Relaxed crystal structures

YMo4N5 (P4/mmm), relaxed in r2SCAN:
{"group": "P4/mmm", "cell": {"a": 4.074, "c": 7.082}, "sites": [["Y", "1a", 0, 0, 0], ["Mo", "2e", 0, 0.5, 0.5], ["Mo", "2h", 0.5, 0.5, 0.2168], ["N", "1b", 0, 0, 0.5], ["N", "4i", 0, 0.5, 0.206]]}

YMo4N5 (C2/m), relaxed in r2SCAN:
{"group": "C2/m", "cell": {"a": 9.612, "b": 4.401, "c": 6.942, "beta": 131.87}, "sites": [["Y", "2a", 0, 0, 0], ["Mo", "4i", 0.2104, 0, 0.7646], ["Mo", "4i", 0.3819, 0, 0.588], ["N", "2b", 0, 0.5, 0], ["N", "4i", 0.0763, 0, 0.3878], ["N", "4i", 0.3224, 0, 0.2153]]}

YMo4N5 (P2/c), relaxed in r2SCAN:
{"group": "P2/c", "cell": {"a": 8.698, "b": 5.809, "c": 4.93, "beta": 102.14}, "sites": [["Y", "2e", 0, 0.1952, 0.25], ["Mo", "4g", 0.3412, 0.3715, 0.5199], ["Mo", "4g", 0.3448, 0.8674, 0.5271], ["N", "4g", 0.1959, 0.383, 0.1257], ["N", "4g", 0.1972, 0.8857, 0.1351], ["N", "2f", 0.5, 0.3791, 0.25]]}

YMo4N5 (Pbcm), relaxed in r2SCAN:
{"group": "Pbcm", "cell": {"a": 5.781, "b": 5.325, "c": 16.712}, "sites": [["Y", "4c", 0.1819, 0.25, 0], ["Mo", "8e", 0.3464, 0.4373, 0.1728], ["Mo", "8e", 0.848, 0.377, 0.1591], ["N", "8e", 0.3783, 0.0956, 0.1098], ["N", "8e", 0.8947, 0.0751, 0.0896], ["N", "4d", 0.3726, 0.769, 0.25]]}

YMo4N5 (Pbcm), relaxed in r2SCAN:
{"group": "Pbcm", "cell": {"a": 5.866, "b": 4.959, "c": 17.015}, "sites": [["Y", "4c", 0.1888, 0.25, 0], ["Mo", "8e", 0.3733, 0.4031, 0.1687], ["Mo", "8e", 0.8618, 0.4029, 0.1699], ["N", "8e", 0.3846, 0.0623, 0.0975], ["N", "8e", 0.8839, 0.0658, 0.0984], ["N", "4d", 0.379, 0.0699, 0.25]]}

YMo4N5 (P4/mmm), relaxed in r2SCAN:
{"group": "P4/mmm", "cell": {"a": 4.066, "c": 14.344}, "sites": [["Y", "2g", 0, 0, 0.118], ["Mo", "1c", 0.5, 0.5, 0], ["Mo", "2h", 0.5, 0.5, 0.2172], ["Mo", "4i", 0, 0.5, 0.357], ["Mo", "1d", 0.5, 0.5, 0.5], ["N", "2f", 0, 0.5, 0], ["N", "4i", 0, 0.5, 0.2111], ["N", "2g", 0, 0, 0.3557], ["N", "2e", 0, 0.5, 0.5]]}

YMo4N5 (P2/c), relaxed in r2SCAN:
{"group": "P2/c", "cell": {"a": 16.866, "b": 5.751, "c": 5.029, "beta": 96.91}, "sites": [["N", "2e", 0, 0.3749, 0.25], ["N", "2e", 0, 0.8768, 0.25], ["Mo", "4g", 0.0829, 0.3743, 0.9489], ["Mo", "4g", 0.0835, 0.8734, 0.9513], ["N", "4g", 0.1549, 0.3806, 0.3142], ["N", "4g", 0.1589, 0.8816, 0.3108], ["Y", "4g", 0.2589, 0.1917, 0.1688], ["N", "4g", 0.3603, 0.3808, 0.0306], ["N", "4g", 0.3522, 0.8834, 0.0301], ["Mo", "4g", 0.4297, 0.3754, 0.398], ["Mo", "4g", 0.4263, 0.87, 0.3798]]}

YMo4N5 (Pbcm), relaxed in r2SCAN:
{"group": "Pbcm", "cell": {"a": 5.753, "b": 5.029, "c": 33.531}, "sites": [["Y", "8e", 0.1909, 0.2663, 0.1202], ["Mo", "8e", 0.3754, 0.4276, 0.035], ["Mo", "8e", 0.8696, 0.4101, 0.0368], ["Mo", "8e", 0.3746, 0.116, 0.2081], ["Mo", "8e", 0.8734, 0.1188, 0.2078], ["N", "8e", 0.3807, 0.0878, 0.0697], ["N", "8e", 0.8834, 0.0904, 0.0738], ["N", "8e", 0.3803, 0.4522, 0.1722], ["N", "8e", 0.8813, 0.4479, 0.1702], ["N", "4d", 0.3747, 0.4496, 0.25], ["N", "4d", 0.8768, 0.452, 0.25]]}

YMo4N5 (Pca21), relaxed in r2SCAN:
{"group": "Pca2_1", "cell": {"a": 5.038, "b": 5.755, "c": 33.468}, "sites": [["Mo", "4a", 0.3892, 0.374, -0.0001], ["Mo", "4a", 0.3828, 0.8703, 0], ["N", "4a", 0.0509, 0.3825, 0.0362], ["N", "4a", 0.0551, 0.8842, 0.0381], ["Y", "4a", 0.2382, 0.1943, 0.0848], ["N", "4a", 0.4258, 0.3796, 0.1382], ["N", "4a", 0.423, 0.8806, 0.1362], ["Mo", "4a", 0.091, 0.3751, 0.174], ["Mo", "4a", 0.0937, 0.8736, 0.1736], ["N", "4a", 0.4263, 0.3742, 0.2168], ["N", "4a", 0.426, 0.8756, 0.2161], ["Mo", "4a", 0.0937, 0.375, 0.2574], ["Mo", "4a", 0.0963, 0.8758, 0.2574], ["Mo", "4a", 0.4213, 0.3774, 0.3268], ["Mo", "4a", 0.4023, 0.869, 0.329], ["N", "4a", 0.0872, 0.3783, 0.3609], ["N", "4a", 0.0848, 0.8831, 0.3649], ["Y", "4a", 0.264, 0.1899, 0.4149], ["N", "4a", 0.4492, 0.3822, 0.4637], ["N", "4a", 0.4447, 0.8843, 0.4618]]}

YMo4N5 (Pmma), relaxed in r2SCAN:
{"group": "Pmma", "cell": {"a": 33.678, "b": 5.796, "c": 4.965}, "sites": [["Y", "4i", 0.123, 0, 0.3679], ["Y", "4j", 0.1182, 0.5, 0.9898], ["Mo", "4i", 0.0344, 0, 0.3213], ["Mo", "4j", 0.0359, 0.5, 0.3321], ["Mo", "8l", 0.0366, 0.2476, 0.8241], ["Mo", "4i", 0.2078, 0, 0.0204], ["Mo", "4j", 0.2086, 0.5, 0.0237], ["Mo", "8l", 0.2081, 0.251, 0.525], ["N", "4i", 0.0697, 0, 0.6619], ["N", "4j", 0.0708, 0.5, 0.6647], ["N", "8l", 0.0731, 0.2462, 0.168], ["N", "4i", 0.1717, 0, 0.6908], ["N", "4j", 0.1723, 0.5, 0.6906], ["N", "8l", 0.1708, 0.2522, 0.188], ["N", "2e", 0.25, 0, 0.6888], ["N", "2f", 0.25, 0.5, 0.6901], ["N", "4k", 0.25, 0.2484, 0.1904]]}

YMo4N5 (Pbcm), no spin, relaxed in r2SCAN:
{"group": "Pbcm", "cell": {"a": 5.754, "b": 5.028, "c": 33.501}, "sites": [["Y", "8e", 0.1788, 0.2549, 0.1202], ["Mo", "8e", 0.3753, 0.4256, 0.0354], ["Mo", "8e", 0.8698, 0.4094, 0.0365], ["Mo", "8e", 0.3745, 0.4145, 0.208], ["Mo", "8e", 0.8731, 0.412, 0.2079], ["N", "8e", 0.38, 0.087, 0.0697], ["N", "8e", 0.8833, 0.0869, 0.0737], ["N", "8e", 0.3803, 0.0793, 0.1722], ["N", "8e", 0.8814, 0.082, 0.1702], ["N", "4d", 0.3752, 0.081, 0.25], ["N", "4d", 0.8768, 0.0785, 0.25]]}

YMo4N5 (Pmc21), relaxed in r2SCAN:
{"group": "Pmc2_1", "cell": {"a": 5.792, "b": 4.98, "c": 33.587}, "sites": [["Mo", "2a", 0, 0.0166, -0.0027], ["Mo", "2b", 0.5, 0.0166, 0], ["Mo", "4c", 0.25, 0.5228, -0.0013], ["N", "2a", 0, 0.689, 0.0343], ["N", "2b", 0.5, 0.6864, 0.036], ["N", "4c", 0.2447, 0.1832, 0.0368], ["Y", "2a", 0, 0.9829, 0.0858], ["Y", "2b", 0.5, 0.3638, 0.0815], ["N", "2a", 0, 0.6629, 0.1364], ["N", "2b", 0.5, 0.6611, 0.137], ["N", "4c", 0.252, 0.1647, 0.1353], ["Mo", "2a", 0, 0.3312, 0.1721], ["Mo", "2b", 0.5, 0.3281, 0.1732], ["Mo", "4c", 0.251, 0.8271, 0.1726], ["N", "2a", 0, 0.6621, 0.2152], ["N", "2b", 0.5, 0.6603, 0.2153], ["N", "4c", 0.2493, 0.1616, 0.2149], ["Mo", "2a", 0, 0.326, 0.2559], ["Mo", "2b", 0.5, 0.3251, 0.2561], ["Mo", "4c", 0.2504, 0.8267, 0.256], ["Mo", "2a", 0, 0.6876, 0.3243], ["Mo", "2b", 0.5, 0.6731, 0.3266], ["Mo", "4c", 0.2465, 0.1821, 0.327], ["N", "2a", 0, 0.346, 0.3596], ["N", "2b", 0.5, 0.3374, 0.3608], ["N", "4c", 0.2476, 0.8388, 0.3626], ["Y", "2b", 0.5, 0.0148, 0.4113], ["Y", "2a", 0, 0.6381, 0.4157], ["N", "2a", 0, 0.3129, 0.4612], ["N", "2b", 0.5, 0.3116, 0.463], ["N", "4c", 0.2553, 0.8165, 0.4607]]}

YMo4N5 (Pm), relaxed in r2SCAN:
{"group": "Pm", "cell": {"a": 33.756, "b": 5.793, "c": 4.973, "beta": 93.53}, "sites": [["Y", "1a", 0.0878, 0, 0.004], ["Y", "1b", 0.0834, 0.5, 0.3779], ["Y", "1a", 0.3309, 0, 0.7399], ["Y", "1b", 0.3262, 0.5, 0.1161], ["Y", "1a", 0.6696, 0, 0.5698], ["Y", "1b", 0.6743, 0.5, 0.1934], ["Y", "1a", 0.9151, 0, 0.3139], ["Y", "1b", 0.9147, 0.5, 0.9399], ["Mo", "1a", -0.0012, 0, -0.0006], ["Mo", "1b", 0.002, 0.5, 0.0003], ["Mo", "2c", 0.0002, 0.2495, 0.5059], ["Mo", "1a", 0.1718, 0, 0.3803], ["Mo", "1b", 0.174, 0.5, 0.3684], ["Mo", "2c", 0.1714, 0.2535, 0.8717], ["Mo", "1a", 0.2423, 0, 0.7498], ["Mo", "1b", 0.2443, 0.5, 0.7397], ["Mo", "2c", 0.2446, 0.247, 0.2483], ["Mo", "1a", 0.416, 0, 0.1227], ["Mo", "1b", 0.417, 0.5, 0.1202], ["Mo", "2c", 0.4163, 0.251, 0.619], ["Mo", "1a", 0.5002, 0, 0.1625], ["Mo", "1b", 0.5002, 0.5, 0.1631], ["Mo", "2c", 0.5003, 0.2481, 0.6466], ["Mo", "1a", 0.5845, 0, 0.1866], ["Mo", "1b", 0.5835, 0.5, 0.1893], ["Mo", "2c", 0.5841, 0.2511, 0.6907], ["Mo", "1a", 0.7582, 0, 0.5601], ["Mo", "1b", 0.7561, 0.5, 0.5701], ["Mo", "2c", 0.7559, 0.2467, 0.0616], ["Mo", "1a", 0.8289, 0, 0.931], ["Mo", "1b", 0.826, 0.5, 0.9414], ["Mo", "2c", 0.8291, 0.2528, 0.4384], ["N", "1a", 0.0356, 0, 0.6864], ["N", "1b", 0.0375, 0.5, 0.6844], ["N", "2c", 0.038, 0.2444, 0.1823], ["N", "1a", 0.1378, 0, 0.7014], ["N", "1b", 0.1391, 0.5, 0.6919], ["N", "2c", 0.1356, 0.2529, 0.1988], ["N", "1a", 0.2777, 0, 0.4254], ["N", "1b", 0.2789, 0.5, 0.4203], ["N", "2c", 0.2812, 0.2455, 0.9195], ["N", "1a", 0.3798, 0, 0.4379], ["N", "1b", 0.3804, 0.5, 0.4373], ["N", "2c", 0.379, 0.2523, 0.9399], ["N", "1a", 0.4565, 0, 0.4702], ["N", "1b", 0.457, 0.5, 0.4713], ["N", "2c", 0.4572, 0.249, 0.9705], ["N", "1a", 0.5433, 0, 0.8391], ["N", "1b", 0.5428, 0.5, 0.8384], ["N", "2c", 0.5439, 0.2489, 0.3393], ["N", "1a", 0.6206, 0, 0.8715], ["N", "1b", 0.6199, 0.5, 0.8722], ["N", "2c", 0.6216, 0.2524, 0.3697], ["N", "1a", 0.7227, 0, 0.8843], ["N", "1b", 0.7215, 0.5, 0.8893], ["N", "2c", 0.7193, 0.2455, 0.3901], ["N", "1a", 0.8626, 0, 0.6082], ["N", "1b", 0.8612, 0.5, 0.618], ["N", "2c", 0.8648, 0.2521, 0.1122], ["N", "1a", 0.9628, 0, 0.654], ["N", "1b", 0.9649, 0.5, 0.6568], ["N", "2c", 0.9625, 0.2543, 0.1515]]}

YMo4N5 (P4/mmm), relaxed in r2SCAN+rVV10:
{"group": "P4/mmm", "cell": {"a": 4.069, "c": 7.055}, "sites": [["Y", "1a", 0, 0, 0], ["Mo", "2e", 0, 0.5, 0.5], ["Mo", "2h", 0.5, 0.5, 0.2162], ["N", "1b", 0, 0, 0.5], ["N", "4i", 0, 0.5, 0.2054]]}

YMo4N5 (Pmma), relaxed in r2SCAN+rVV10:
{"group": "Pmma", "cell": {"a": 33.617, "b": 5.782, "c": 4.953}, "sites": [["Y", "4i", 0.123, 0, 0.3677], ["Y", "4j", 0.1182, 0.5, 0.9893], ["Mo", "4i", 0.0344, 0, 0.3213], ["Mo", "4j", 0.0359, 0.5, 0.3312], ["Mo", "8l", 0.0366, 0.2478, 0.8239], ["Mo", "4i", 0.2078, 0, 0.0202], ["Mo", "4j", 0.2086, 0.5, 0.0232], ["Mo", "8l", 0.208, 0.251, 0.5246], ["N", "4i", 0.0699, 0, 0.6621], ["N", "4j", 0.071, 0.5, 0.6632], ["N", "8l", 0.0732, 0.2459, 0.1677], ["N", "4i", 0.1716, 0, 0.6912], ["N", "4j", 0.1721, 0.5, 0.6896], ["N", "8l", 0.1707, 0.2524, 0.1875], ["N", "2e", 0.25, 0, 0.6885], ["N", "2f", 0.25, 0.5, 0.6895], ["N", "4k", 0.25, 0.2484, 0.19]]}

YMo4N5 (Pbcm), relaxed in r2SCAN:
{"group": "Pbcm", "cell": {"a": 4.969, "b": 33.668, "c": 5.794}, "sites": [["Y", "4d", -0.0081, 0.1183, 0.25], ["Y", "4d", 0.3695, 0.377, 0.25], ["Mo", "4d", 0.0226, 0.2925, 0.25], ["Mo", "4d", 0.0255, 0.2088, 0.25], ["Mo", "4d", 0.3229, 0.4658, 0.25], ["Mo", "4d", 0.3341, 0.0362, 0.25], ["Mo", "8e", 0.174, 0.5366, 0.5031], ["Mo", "8e", 0.4729, 0.708, 0.0012], ["N", "4c", 0.1926, 0.25, 0], ["N", "4d", 0.307, 0.6724, 0.25], ["N", "4d", 0.3072, 0.8284, 0.25], ["N", "4d", 0.3084, 0.7504, 0.25], ["N", "4d", 0.3324, 0.5709, 0.25], ["N", "4d", 0.3382, 0.9304, 0.25], ["N", "8e", 0.1693, 0.0731, 0.5043], ["N", "8e", 0.19, 0.1708, 0.0025]]}
